Relaxed structures from a DFT study of an O vacancy in amorphous InGaZnO4 of low density (5.24 g/cm³)

They can include metastable forms and reference structures, such as a clean host or a free molecule. Learned potentials proposed many of the starting structures, and made any amorphous part.

A periodic cell (Ga24In24O95Zn24, charge +2), relaxed in r2SCAN:
167
Lattice="13.4749 0 0 0 13.4749 0 0 0 13.4749" pbc="T T T"
O 8.445 3.441 0.1
Zn 11.427 6.021 0.276
O 9.567 6.554 0.335
O 9.475 12.051 0.282
O 11.036 1.269 0.45
O 5.186 7.476 0.439
O 1.525 8.556 0.534
O 11.536 4.098 0.571
O 13.306 13.156 0.945
O 2.78 0.625 1.123
In 1.216 6.547 1.141
In 9.899 2.795 1.491
O 8.534 9.237 1.462
O 1.218 4.34 1.627
Zn 0.745 9.948 1.614
Ga 1.401 13.027 1.832
O 12.271 9.475 1.864
Zn 8.847 12.899 1.858
O 7.22 6.042 2.005
O 12.677 6.368 1.965
Zn 8.845 7.384 1.992
Zn 11.967 0.66 2.079
Zn 5.544 7.149 2.195
In 12.79 4.172 2.318
O 7.19 11.817 2.349
O 1.702 11.335 2.427
O 9.029 1.144 2.501
O 2.728 6.47 2.627
Ga 8.279 10.379 2.845
Ga 3.338 1.077 2.902
O 11.817 2.442 2.942
O 9.587 4.051 3.121
In 11.815 7.808 3.264
In 2.284 4.436 3.395
In 11.745 10.961 3.385
O 9.664 11.588 3.357
O 1.748 0.316 3.518
In 7.657 4.636 3.509
O 9.929 6.986 3.518
O 4.892 0.366 3.583
O 3.513 2.769 3.572
Ga 6.092 12.462 3.646
O 12.362 12.922 3.594
O 6.66 2.916 3.783
Zn 8.037 1.598 4.049
O 5.075 7.542 3.966
Ga 3.26 7.177 4.235
O 0.28 4.4 4.396
O 8.028 9.333 4.363
O 0.127 10.279 4.45
O 5.47 10.913 4.43
O 11.042 9.382 4.459
In 1.404 11.927 4.53
Zn 5.111 2.267 4.622
In 10.828 3.235 4.684
O 7.363 13.252 4.947
O 13.084 7.363 4.96
O 3.009 5.508 5.064
Zn 9.134 12.269 5.147
O 2.367 8.408 5.218
In 6.205 8.81 5.173
O 7.964 5.661 5.256
Ga 9.677 6.354 5.262
O 11.135 5.201 5.414
In 12.335 0.305 5.505
O 9.201 2.263 5.463
Ga 0.564 8.855 5.499
Ga 9.56 9.352 5.513
Ga 12.931 5.645 5.58
O 12.325 2.286 5.914
Ga 4.523 11.133 5.962
O 2.841 11.735 6.04
Zn 0.512 3.168 6.165
O 0.461 12.801 6.267
O 10.498 13.199 6.278
O 5.438 1.562 6.435
O 9.792 7.792 6.419
O 9.243 10.839 6.514
Ga 6.543 0.109 6.615
Ga 3.28 4.692 6.649
O 4.706 9.406 6.556
O 5.096 4.423 6.723
O 2.381 3.031 6.798
O 6.913 7.776 6.923
O 0.045 4.904 7.149
In 6.902 5.586 7.103
Zn 2.853 8.762 7.108
O 5.626 12.079 7.123
In 9.46 1.361 7.246
O 0.926 9.23 7.289
Ga 5.663 2.905 7.691
Zn 10.345 11.815 7.782
In 1.875 12.508 7.772
O 7.769 0.351 7.934
O 7.371 3.464 7.862
O 2.608 5.681 8.069
O 8.818 5.734 8.07
Zn 8.805 7.652 8.078
Zn 5.633 8.474 8.16
Ga 2.701 2.369 8.542
O 10.143 2.843 8.585
Ga 0.954 5.037 8.722
O 3.693 8.323 8.765
Ga 8.824 4.111 8.865
O 11.686 10.954 8.919
Ga 5.365 11.634 8.901
O 10.068 0.088 9.042
O 5.982 6.157 9.016
O 3.548 11.604 8.992
O 2.114 0.705 9.052
O 4.453 2.709 9.077
In 0.054 9.682 9.094
O 12.628 0.987 9.36
O 5.943 9.926 9.439
O 1.456 3.386 9.49
In 3.982 6.398 9.502
O 0.831 11.643 9.464
Ga 10.975 1.629 9.732
O 8.778 8.592 9.729
Zn 12.504 12.575 9.729
Ga 8.288 13.037 9.681
O 12.046 8.316 9.783
O 8.874 11.246 9.874
O 6.432 12.607 9.989
In 10.509 9.735 10.184
O 0.376 5.727 10.326
Ga 7.591 9.964 10.29
Zn 0.612 1.655 10.379
Zn 3.847 9.286 10.454
O 8.272 4.268 10.601
Zn 6.937 5.737 10.615
In 2.589 12.229 10.745
O 0.997 8.614 10.799
O 3.499 4.97 10.885
Ga 13.119 7.301 10.949
In 4.761 3.322 11.224
O 4.632 7.678 11.24
Zn 5.769 0.26 11.345
O 8.422 0.387 11.375
O 10.509 2.093 11.438
O 6.27 2.039 11.558
O 11.899 12.571 11.627
In 8.297 2.508 11.714
In 1.566 4.249 11.677
O 2.933 10.384 11.707
O 3.989 13.357 11.845
O 0.149 2.769 11.897
O 7.593 6.914 12.008
O 1.306 13.416 11.984
O 7.325 9.78 12.092
O 3.019 2.649 12.194
O 5.82 4.895 12.33
Zn 9.236 7.799 12.321
O 10.328 9.384 12.281
Ga 1.512 9.431 12.378
In 10.202 13.465 12.445
Zn 6.164 8.3 12.459
Zn 11.951 2.686 12.728
In 4.124 6.197 12.673
O 12.442 7.321 12.665
Ga 13.339 12.436 12.73
Ga 2.798 0.948 12.768
O 2.095 5.881 12.895
O 0.099 10.582 12.959
Zn 12.01 9.188 13.333
Zn 8.739 10.373 13.299
In 7.654 5.355 13.466

A periodic cell (Ga24In24O95Zn24, charge +2), relaxed in HSE06:
167
Lattice="13.4749 0 0 0 13.4749 0 0 0 13.4749" pbc="T T T"
In 7.649 5.346 0.001
O 8.461 3.45 0.091
Zn 11.429 6.016 0.27
O 9.564 6.545 0.34
O 9.44 12.072 0.265
O 11.049 1.278 0.448
O 5.173 7.459 0.436
O 1.502 8.532 0.522
O 11.549 4.098 0.572
O 13.323 13.145 0.974
O 2.783 0.61 1.13
In 1.24 6.53 1.143
In 9.907 2.795 1.484
O 8.525 9.239 1.469
O 1.224 4.342 1.646
Zn 0.748 9.935 1.61
Ga 1.422 13 1.846
O 12.271 9.479 1.881
Zn 8.819 12.896 1.856
O 7.219 6.027 2.008
O 12.696 6.375 1.957
Zn 8.85 7.382 1.988
Zn 11.988 0.676 2.088
Zn 5.546 7.139 2.192
In 12.8 4.183 2.31
O 7.179 11.808 2.362
O 9.016 1.152 2.469
O 1.695 11.313 2.454
O 2.726 6.468 2.633
Ga 3.339 1.074 2.898
O 11.827 2.468 2.935
Ga 8.277 10.378 2.851
O 9.58 4.028 3.121
In 11.822 7.809 3.256
In 2.292 4.438 3.399
In 11.745 10.961 3.402
O 9.659 11.581 3.359
O 1.769 0.288 3.525
In 7.669 4.635 3.512
O 9.945 6.984 3.509
O 4.899 0.373 3.564
O 3.505 2.767 3.561
O 12.334 12.921 3.614
Ga 6.088 12.464 3.655
O 6.671 2.93 3.784
Zn 8.053 1.61 4.035
O 5.061 7.575 3.953
Ga 3.257 7.183 4.233
O 0.291 4.42 4.391
O 8.01 9.343 4.373
O 11.03 9.377 4.44
O 5.454 10.93 4.447
O 0.113 10.298 4.498
Zn 5.119 2.262 4.6
In 1.407 11.923 4.555
In 10.838 3.229 4.678
O 7.359 13.252 4.95
O 13.07 7.371 4.956
O 3.034 5.508 5.051
Ga 9.684 6.351 5.249
O 2.349 8.389 5.228
In 6.187 8.819 5.171
Zn 9.138 12.268 5.153
O 7.977 5.653 5.254
O 11.138 5.193 5.4
In 12.339 0.298 5.521
O 9.237 2.232 5.452
Ga 0.553 8.853 5.512
Ga 9.557 9.349 5.503
Ga 12.928 5.651 5.57
O 12.345 2.279 5.879
Ga 4.513 11.144 5.979
O 2.83 11.736 6.068
Zn 0.516 3.187 6.154
O 0.473 12.82 6.275
O 10.51 13.197 6.289
O 5.444 1.574 6.428
O 9.784 7.788 6.403
O 9.265 10.832 6.508
Ga 6.539 0.118 6.614
Ga 3.289 4.71 6.643
O 4.693 9.414 6.551
O 5.101 4.446 6.733
O 2.391 3.058 6.791
O 6.886 7.77 6.907
O 0.051 4.927 7.141
In 6.91 5.594 7.101
Zn 2.839 8.742 7.12
O 5.61 12.1 7.134
In 9.455 1.346 7.239
O 0.907 9.192 7.306
Ga 5.665 2.919 7.679
O 7.372 3.471 7.84
Zn 10.35 11.813 7.788
In 1.873 12.54 7.79
O 7.77 0.349 7.926
O 2.621 5.696 8.065
O 8.815 5.728 8.077
Zn 8.825 7.639 8.076
Zn 5.628 8.505 8.146
Ga 2.719 2.395 8.526
O 10.133 2.826 8.569
Ga 0.961 5.068 8.709
Ga 8.82 4.097 8.849
O 3.708 8.303 8.766
O 11.68 10.959 8.949
Ga 5.362 11.662 8.914
O 10.051 0.086 9.042
O 2.09 0.751 9.018
O 5.997 6.132 9.02
O 3.55 11.66 9.015
O 4.465 2.718 9.072
In 0.032 9.692 9.087
O 12.599 0.982 9.359
O 5.943 9.95 9.433
O 1.472 3.42 9.468
In 4.013 6.377 9.492
O 0.837 11.641 9.461
Ga 10.95 1.622 9.731
O 8.774 8.606 9.712
Ga 8.288 13.04 9.69
O 12.025 8.323 9.76
Zn 12.516 12.575 9.767
O 8.865 11.247 9.882
O 6.437 12.629 9.995
In 10.496 9.731 10.186
Zn 0.585 1.732 10.295
O 0.379 5.746 10.313
Ga 7.587 9.967 10.288
Zn 3.855 9.252 10.463
O 8.269 4.235 10.583
Zn 6.956 5.72 10.618
O 0.95 8.633 10.795
In 2.589 12.194 10.778
O 3.517 4.958 10.879
Ga 13.09 7.306 10.925
In 4.762 3.307 11.239
O 4.639 7.649 11.235
Zn 5.771 0.249 11.38
O 8.443 0.402 11.376
O 10.508 2.1 11.434
O 6.268 2.034 11.579
In 8.291 2.507 11.722
In 1.586 4.249 11.665
O 2.924 10.347 11.705
O 11.907 12.59 11.661
O 0.154 2.794 11.859
O 3.989 13.333 11.86
O 7.598 6.893 12.021
O 1.331 13.36 12.026
O 7.316 9.769 12.084
O 3.021 2.628 12.189
O 5.82 4.876 12.346
Zn 9.243 7.784 12.329
O 10.314 9.385 12.274
Ga 1.49 9.417 12.376
In 10.207 0.003 12.46
Zn 6.166 8.282 12.466
O 12.399 7.324 12.632
Zn 11.957 2.702 12.709
In 4.137 6.179 12.664
Ga 2.799 0.929 12.772
Ga 13.343 12.432 12.76
O 2.122 5.844 12.911
O 0.096 10.576 12.976
Zn 12.002 9.188 13.332
Zn 8.723 10.379 13.299

A periodic cell (Ga24In24O95Zn24, charge +2), relaxed in r2SCAN:
167
Lattice="13.4749 0 0 0 13.4749 0 0 0 13.4749" pbc="T T T"
O 2.505 5.513 0.117
O 8.218 3.249 0.322
O 9.454 12.135 0.267
O 10.938 1.245 0.479
Zn 11.779 5.852 0.453
O 5.164 7.618 0.479
O 1.35 8.857 0.507
O 13.416 0.066 0.814
O 11.605 3.937 0.829
In 6.532 4.394 0.766
Zn 10.648 9.006 0.812
In 1.196 6.876 0.996
Zn 8.547 7.1 0.963
O 2.958 0.44 1.084
O 10.507 7.086 1.305
O 8.679 9.246 1.338
Zn 0.355 10.206 1.377
In 9.849 2.759 1.605
O 1.412 3.54 1.686
Ga 1.406 13.112 1.794
O 4.917 4.88 1.897
Zn 11.88 0.51 2.033
O 7.424 5.942 2.02
O 12.134 9.451 1.977
Zn 8.936 12.8 2.003
O 13 6.101 2.132
Zn 5.354 6.797 2.169
O 7.283 11.654 2.322
O 1.437 11.379 2.363
In 13.03 3.859 2.487
O 2.565 6.604 2.553
O 9.24 1.035 2.654
In 3.052 4.465 2.694
Ga 3.468 0.971 2.892
Ga 8.31 10.185 2.882
In 11.789 7.508 3.091
O 9.877 4.157 3.161
O 12.024 2.069 3.255
O 12.416 12.669 3.415
O 1.827 0.326 3.467
O 5.077 0.307 3.493
O 3.738 2.654 3.49
O 9.657 11.398 3.453
O 6.982 2.973 3.594
In 11.657 10.729 3.639
Ga 6.212 12.373 3.626
In 7.962 4.763 3.7
O 4.953 7.442 3.972
Zn 8.268 1.607 4.191
Ga 3.129 7.07 4.213
O 10.682 8.894 4.18
Zn 5.399 2.283 4.397
O 7.911 9.172 4.387
O 5.466 10.873 4.399
In 1.241 11.933 4.425
O 13.181 4.211 4.54
O 13.428 10.255 4.694
In 11.023 3.353 4.794
O 2.933 5.298 4.769
O 12.993 7.329 4.911
O 7.497 13.197 4.875
In 12.339 0.513 5.064
In 6.006 8.773 5.119
O 2.291 8.266 5.288
Zn 9.226 12.2 5.27
O 7.998 5.748 5.479
Ga 0.515 8.748 5.521
Ga 9.44 9.116 5.509
O 9.284 2.503 5.563
O 11.036 5.332 5.647
Ga 12.879 5.671 5.649
Ga 4.464 11.226 5.893
O 2.766 11.787 5.865
O 0.417 13.034 6.044
O 10.62 13.269 5.957
O 5.622 1.62 6.282
O 12.174 2.215 6.254
Zn 0.409 3.114 6.302
Ga 3.224 4.61 6.409
Ga 9.593 6.061 6.386
Ga 6.708 0.163 6.53
O 4.581 9.492 6.529
O 9.434 10.659 6.501
O 5.059 4.404 6.615
O 2.354 2.963 6.703
O 9.723 7.854 6.762
O 6.707 7.788 7.033
O 5.663 12.181 6.964
O 0.203 4.936 7.087
Zn 2.817 8.624 7.139
In 9.932 1.345 7.154
In 6.709 5.6 7.212
O 0.861 9.043 7.334
In 1.828 12.752 7.522
Ga 5.631 2.897 7.605
O 8.064 0.429 7.709
O 7.28 3.575 7.913
O 2.801 5.658 7.905
O 8.887 5.759 8.09
Zn 8.402 7.761 8.212
Zn 5.499 8.791 8.168
Zn 9.991 10.85 8.299
Ga 2.684 2.45 8.474
O 10.126 2.944 8.611
Ga 1.126 5.164 8.67
O 3.495 11.815 8.702
O 3.689 8.285 8.802
Ga 5.307 11.885 8.767
Ga 8.729 4.097 8.917
O 2.127 0.779 8.968
O 4.446 2.744 9.026
In 0.086 9.872 8.975
O 10.266 0.222 9.12
O 0.674 11.877 9.17
O 6.179 5.955 9.26
O 5.937 10.231 9.345
O 11.645 10.754 9.347
O 1.464 3.482 9.393
In 4.158 6.341 9.416
Zn 12.263 12.792 9.475
Ga 8.332 13.265 9.481
O 12.648 1.21 9.603
O 0.252 6.381 9.63
O 8.754 11.462 9.662
O 6.396 13.021 9.665
Ga 10.969 1.847 9.829
O 8.594 8.723 9.775
Ga 7.544 10.207 10.215
Zn 0.656 2.022 10.423
In 2.518 12.409 10.439
Zn 3.669 9.045 10.642
O 8.361 4.364 10.676
O 3.435 5.157 10.916
O 13.392 9.007 10.917
In 4.645 3.499 11.147
Zn 7.048 5.795 11.085
Zn 5.779 0.474 11.169
Ga 0.515 7.052 11.236
O 5.01 7.761 11.167
O 8.357 0.525 11.257
O 2.595 10.479 11.282
In 11.833 10.416 11.505
O 10.447 2.219 11.551
O 2.19 7.779 11.643
Zn 9.047 8.237 11.567
O 11.838 12.607 11.626
O 6.169 2.232 11.655
O 4.078 13.26 11.654
In 8.223 2.633 11.786
O 1.407 0.104 11.853
O 7.331 9.89 12.022
O 0.135 2.842 12.095
Ga 1.399 9.483 12.251
In 10.08 0.102 12.401
O 3.176 2.549 12.369
O 5.759 4.972 12.381
O 10.33 9.409 12.424
O 7.953 7.027 12.505
In 4.021 6.477 12.584
Zn 6.288 8.336 12.604
Ga 13.422 12.778 12.64
Ga 3.013 0.772 12.747
Zn 11.911 2.649 12.849
O 13.256 6.44 12.802
O 0.055 10.912 12.835
In 1.631 3.779 13.053
Zn 8.488 10.607 13.31

A periodic cell (Ga24In24O95Zn24, charge +2), relaxed in HSE06:
167
Lattice="13.4749 0 0 0 13.4749 0 0 0 13.4749" pbc="T T T"
O 9.441 12.139 0.263
O 8.241 3.25 0.361
Zn 11.735 5.961 0.356
O 10.991 1.263 0.455
O 5.16 7.606 0.454
O 1.407 8.867 0.5
O 11.574 4.06 0.697
In 6.548 4.368 0.783
Zn 10.616 9.074 0.796
In 1.197 6.893 0.931
O 13.396 13.417 0.913
Zn 8.526 7.114 0.962
O 2.929 0.422 1.163
O 10.482 7.155 1.29
O 8.656 9.29 1.329
Zn 0.381 10.185 1.369
In 9.949 2.792 1.627
O 1.405 3.593 1.655
O 4.88 4.864 1.828
Ga 1.406 13.064 1.882
O 7.397 5.944 2.021
O 12.12 9.512 1.962
Zn 8.911 12.82 1.986
Zn 11.912 0.571 2.103
O 12.984 6.19 2.059
Zn 5.351 6.781 2.143
O 7.271 11.671 2.341
In 13.002 3.999 2.365
O 2.526 6.568 2.523
O 1.403 11.339 2.455
O 9.213 1.061 2.607
In 3.047 4.454 2.698
Ga 8.31 10.206 2.886
Ga 3.454 0.946 2.954
O 11.857 2.319 2.951
In 11.781 7.567 3.038
O 9.854 4.201 3.178
O 5.077 0.308 3.52
O 3.706 2.645 3.499
O 9.649 11.422 3.469
O 1.838 0.263 3.557
O 6.958 3.011 3.637
In 11.654 10.758 3.624
Ga 6.208 12.378 3.648
O 12.326 12.749 3.575
In 7.965 4.78 3.694
O 4.927 7.478 3.927
Zn 8.247 1.628 4.137
O 10.669 8.925 4.133
Ga 3.113 7.075 4.164
Zn 5.372 2.31 4.414
O 13.209 4.26 4.427
O 7.905 9.161 4.366
O 5.488 10.874 4.428
In 1.275 11.873 4.514
In 11.079 3.289 4.724
O 2.996 5.307 4.748
O 13.396 10.244 4.706
O 12.921 7.333 4.892
O 7.481 13.204 4.913
In 6.01 8.752 5.098
O 2.243 8.222 5.271
Zn 9.194 12.18 5.291
In 12.29 0.264 5.41
O 9.372 2.397 5.507
O 8.024 5.715 5.489
Ga 0.474 8.722 5.517
Ga 9.442 9.088 5.479
Ga 12.859 5.655 5.592
O 11.058 5.208 5.712
Ga 4.492 11.192 5.922
O 2.817 11.807 5.917
O 12.355 2.173 6.048
Zn 0.538 3.146 6.096
O 0.416 12.803 6.214
O 5.596 1.645 6.295
O 10.528 13.169 6.253
Ga 3.266 4.648 6.401
Ga 9.624 6.006 6.382
Ga 6.643 0.17 6.539
O 4.57 9.444 6.498
O 9.414 10.616 6.48
O 5.092 4.444 6.638
O 2.437 2.983 6.665
O 9.761 7.808 6.701
O 0.293 4.939 6.97
O 6.737 7.788 7.001
O 5.637 12.182 7.01
Zn 2.801 8.547 7.127
In 9.717 1.355 7.219
In 6.747 5.617 7.215
O 0.844 9.03 7.323
Ga 5.651 2.925 7.613
In 1.919 12.729 7.614
O 7.909 0.473 7.804
O 7.315 3.577 7.896
O 2.817 5.689 7.89
O 8.912 5.763 8.093
Zn 5.504 8.761 8.142
Zn 8.469 7.776 8.172
Zn 10.029 11.01 8.232
Ga 2.709 2.468 8.444
O 10.123 2.963 8.586
Ga 1.118 5.188 8.592
O 3.707 8.242 8.783
O 3.527 11.835 8.802
Ga 5.336 11.863 8.818
Ga 8.735 4.117 8.934
In 0.079 9.918 8.928
O 2.142 0.815 8.965
O 4.463 2.76 9.024
O 10.154 0.269 9.156
O 6.201 5.955 9.248
O 0.743 11.869 9.25
O 1.479 3.521 9.324
O 5.981 10.199 9.295
O 11.677 10.847 9.311
In 4.185 6.306 9.418
Zn 12.369 12.805 9.537
O 12.605 1.224 9.573
O 0.196 6.341 9.583
O 8.758 11.459 9.624
Ga 8.29 13.258 9.566
Ga 10.922 1.845 9.816
O 8.589 8.684 9.772
O 6.397 12.94 9.802
Ga 7.574 10.187 10.18
Zn 0.586 2.142 10.329
In 2.556 12.371 10.548
Zn 3.622 8.973 10.632
O 8.354 4.334 10.688
O 13.371 9.044 10.84
O 3.501 5.106 10.908
Zn 7.059 5.785 11.092
In 4.671 3.446 11.165
Ga 0.466 7.083 11.155
O 4.987 7.706 11.163
Zn 5.812 0.413 11.309
O 8.357 0.514 11.348
O 2.642 10.451 11.338
O 10.435 2.236 11.533
In 11.837 10.424 11.469
O 2.132 7.79 11.568
Zn 9.065 8.239 11.562
O 6.19 2.206 11.68
O 11.86 12.607 11.653
In 8.233 2.631 11.837
O 4.095 13.229 11.767
O 1.437 0.025 11.962
O 7.321 9.9 11.989
O 0.16 2.841 12.072
Ga 1.393 9.468 12.235
In 10.107 0.116 12.438
O 3.213 2.514 12.424
O 5.789 4.933 12.395
O 10.346 9.43 12.39
O 7.954 7.043 12.5
In 4.074 6.405 12.589
Zn 6.272 8.34 12.568
O 13.201 6.588 12.746
Ga 13.422 12.736 12.705
Ga 3.009 0.746 12.825
Zn 11.9 2.709 12.8
O 0.04 10.867 12.83
In 1.666 3.747 13.04
Zn 8.433 10.64 13.3
O 2.442 5.546 13.471

A periodic cell (Ga24In24O95Zn24, charge +2), relaxed in r2SCAN:
167
Lattice="13.4749 0 0 0 13.4749 0 0 0 13.4749" pbc="T T T"
O 2.507 5.508 0.099
O 9.484 12.11 0.292
O 8.257 3.25 0.365
Zn 11.765 5.918 0.379
O 10.978 1.246 0.47
O 5.166 7.62 0.482
O 1.385 8.864 0.516
O 11.592 4.018 0.722
In 6.554 4.37 0.781
Zn 10.637 9.047 0.808
O 13.4 13.47 0.886
In 1.213 6.882 0.967
Zn 8.548 7.103 0.973
O 2.942 0.436 1.148
O 10.506 7.122 1.284
O 8.675 9.261 1.34
Zn 0.37 10.202 1.375
In 9.943 2.78 1.644
O 1.411 3.542 1.65
O 4.917 4.865 1.882
Ga 1.404 13.094 1.862
O 7.411 5.955 2.027
O 12.132 9.482 1.967
Zn 8.94 12.804 2.007
Zn 11.892 0.538 2.088
O 12.998 6.146 2.082
Zn 5.373 6.782 2.164
O 7.287 11.66 2.341
In 13.02 3.944 2.4
O 1.419 11.359 2.422
O 2.553 6.586 2.548
O 9.228 1.041 2.642
In 3.048 4.451 2.674
Ga 3.465 0.954 2.95
Ga 8.317 10.188 2.892
O 11.871 2.257 3.016
In 11.786 7.525 3.064
O 9.872 4.215 3.182
O 1.832 0.289 3.544
O 5.081 0.301 3.533
O 3.719 2.65 3.514
O 9.657 11.407 3.481
O 12.363 12.725 3.531
O 6.967 2.988 3.636
In 11.662 10.737 3.634
Ga 6.218 12.37 3.648
In 7.961 4.775 3.704
O 4.956 7.437 3.962
Zn 8.247 1.607 4.167
Ga 3.135 7.055 4.2
O 10.681 8.901 4.159
Zn 5.38 2.311 4.432
O 7.921 9.144 4.377
O 5.496 10.861 4.426
O 13.223 4.223 4.471
In 1.281 11.883 4.49
O 13.422 10.233 4.696
In 11.067 3.304 4.75
O 2.967 5.283 4.759
O 12.964 7.316 4.903
O 7.496 13.193 4.912
In 6.023 8.746 5.121
In 12.301 0.314 5.328
O 2.281 8.235 5.287
Zn 9.199 12.169 5.3
O 9.339 2.431 5.532
O 8.026 5.733 5.497
Ga 0.504 8.719 5.521
Ga 9.448 9.08 5.502
Ga 12.892 5.643 5.62
O 11.072 5.239 5.709
Ga 4.498 11.192 5.923
O 2.819 11.803 5.908
O 12.303 2.179 6.132
Zn 0.514 3.114 6.163
O 0.413 12.84 6.182
O 10.551 13.174 6.191
O 5.6 1.616 6.302
Ga 3.269 4.608 6.4
Ga 9.63 6.013 6.397
Ga 6.671 0.153 6.549
O 4.584 9.449 6.528
O 9.405 10.614 6.506
O 5.101 4.4 6.615
O 2.424 2.946 6.685
O 9.771 7.815 6.742
O 0.28 4.911 7.022
O 6.742 7.783 7.036
O 5.671 12.155 7.013
Zn 2.82 8.564 7.142
In 9.783 1.348 7.214
In 6.743 5.597 7.224
O 0.869 9.031 7.328
Ga 5.661 2.897 7.622
In 1.894 12.719 7.605
O 7.957 0.455 7.796
O 7.326 3.553 7.905
O 2.835 5.657 7.891
O 8.91 5.754 8.107
Zn 8.459 7.766 8.197
Zn 5.512 8.758 8.169
Zn 10.015 10.922 8.27
Ga 2.713 2.453 8.47
O 10.144 2.955 8.606
Ga 1.145 5.159 8.628
O 3.7 8.261 8.807
O 3.519 11.812 8.777
Ga 5.33 11.856 8.819
Ga 8.744 4.102 8.946
O 2.139 0.795 9.009
O 4.472 2.746 9.038
In 0.1 9.88 8.961
O 10.2 0.238 9.166
O 6.192 5.916 9.266
O 11.668 10.792 9.332
O 0.723 11.86 9.251
O 1.482 3.489 9.37
In 4.174 6.316 9.427
O 5.951 10.189 9.352
Zn 12.308 12.78 9.511
O 12.639 1.193 9.569
O 0.277 6.388 9.583
Ga 8.309 13.248 9.556
O 8.763 11.443 9.656
Ga 10.965 1.837 9.827
O 8.594 8.684 9.79
O 6.399 12.95 9.781
Ga 7.564 10.18 10.213
Zn 0.661 2.015 10.371
In 2.551 12.387 10.528
Zn 3.692 9.019 10.65
O 8.368 4.352 10.701
O 3.452 5.129 10.926
O 13.412 9.013 10.898
Zn 7.058 5.791 11.097
In 4.669 3.477 11.166
Ga 0.532 7.059 11.191
O 5.033 7.728 11.167
Zn 5.809 0.444 11.273
O 8.346 0.501 11.338
O 2.656 10.459 11.337
O 10.449 2.217 11.543
In 11.853 10.414 11.498
O 2.202 7.772 11.631
Zn 9.066 8.222 11.579
O 11.86 12.604 11.644
O 6.191 2.221 11.695
O 4.096 13.248 11.744
In 8.247 2.629 11.835
O 1.424 0.08 11.923
O 7.336 9.886 12.024
O 0.152 2.815 12.059
Ga 1.421 9.47 12.254
In 10.1 0.097 12.433
O 3.201 2.538 12.404
O 5.778 4.958 12.395
O 10.345 9.41 12.409
O 7.961 7.023 12.516
In 4.051 6.45 12.592
Zn 6.298 8.331 12.609
Ga 13.426 12.762 12.687
Ga 3.015 0.771 12.811
Zn 11.916 2.669 12.82
O 13.269 6.474 12.761
O 0.068 10.892 12.841
In 1.637 3.778 13.016
Zn 8.477 10.621 13.308
